Relaxed structures from a DFT study of gaseous RuH2(PF3)3; name: dihydridotris(trifluorophosphine)ruthenium

They can include metastable forms and fragments. An ion may have rearranged or come apart. Learned potentials proposed many of the starting structures.

The neutral form of RuH2(PF3)3 (9 F, 2 H, 3 P and 1 Ru atoms, singlet), relaxed in ωB97X-D3(BJ):
15
pbc="F F F"
Ru 0.054 0.397 -0.271
H 0.198 1.988 0.129
H -0.046 0.042 1.234
F -3.206 -0.089 0.054
P -2.053 0.964 0.011
F -2.384 1.686 1.347
F -2.708 1.976 -0.982
F 3.13 1.378 -0.735
P 2.2 0.539 0.198
F 2.548 1.212 1.555
F 3.111 -0.72 0.353
F -1.437 -2.506 -0.129
P -0.154 -1.773 -0.64
F 0.895 -2.753 -0.022
F -0.148 -2.341 -2.102

The cation of RuH2(PF3)3 (9 F, 2 H, 3 P and 1 Ru atoms, charge +1, doublet), relaxed in ωB97X-D3(BJ):
15
pbc="F F F"
Ru -0.27 0.436 -0.178
H -0.842 2.117 -0.61
H -1.443 1.636 -0.902
F 0.529 -2.711 -0.094
P 0.814 -1.351 0.576
F 0.582 -1.699 2.056
F 2.354 -1.324 0.515
F 1.989 1.33 2.038
P 1.439 1.721 0.653
F 1.18 3.225 0.855
F 2.725 1.745 -0.191
F -2.439 -2.029 -0.026
P -1.901 -0.959 -0.994
F -3.215 -0.326 -1.49
F -1.501 -1.812 -2.209

The anion of RuH2(PF3)3 (9 F, 2 H, 3 P and 1 Ru atoms, charge -1, doublet), relaxed in ωB97X-D3(BJ):
15
pbc="F F F"
Ru -0.871 -0.006 0.138
H -1.97 1.228 0.148
H -1.744 -0.44 1.472
F 0.597 -2.48 1.69
P 0.042 -1.969 0.294
F -0.772 -3.299 -0.026
F 1.33 -2.391 -0.535
F 0.806 0.804 2.816
P 0.575 1.081 1.27
F 2.122 1.042 0.894
F 0.512 2.662 1.41
F 1.003 0.237 -2.585
P -0.31 0.718 -1.83
F -1.267 0.545 -3.089
F -0.052 2.266 -2.066
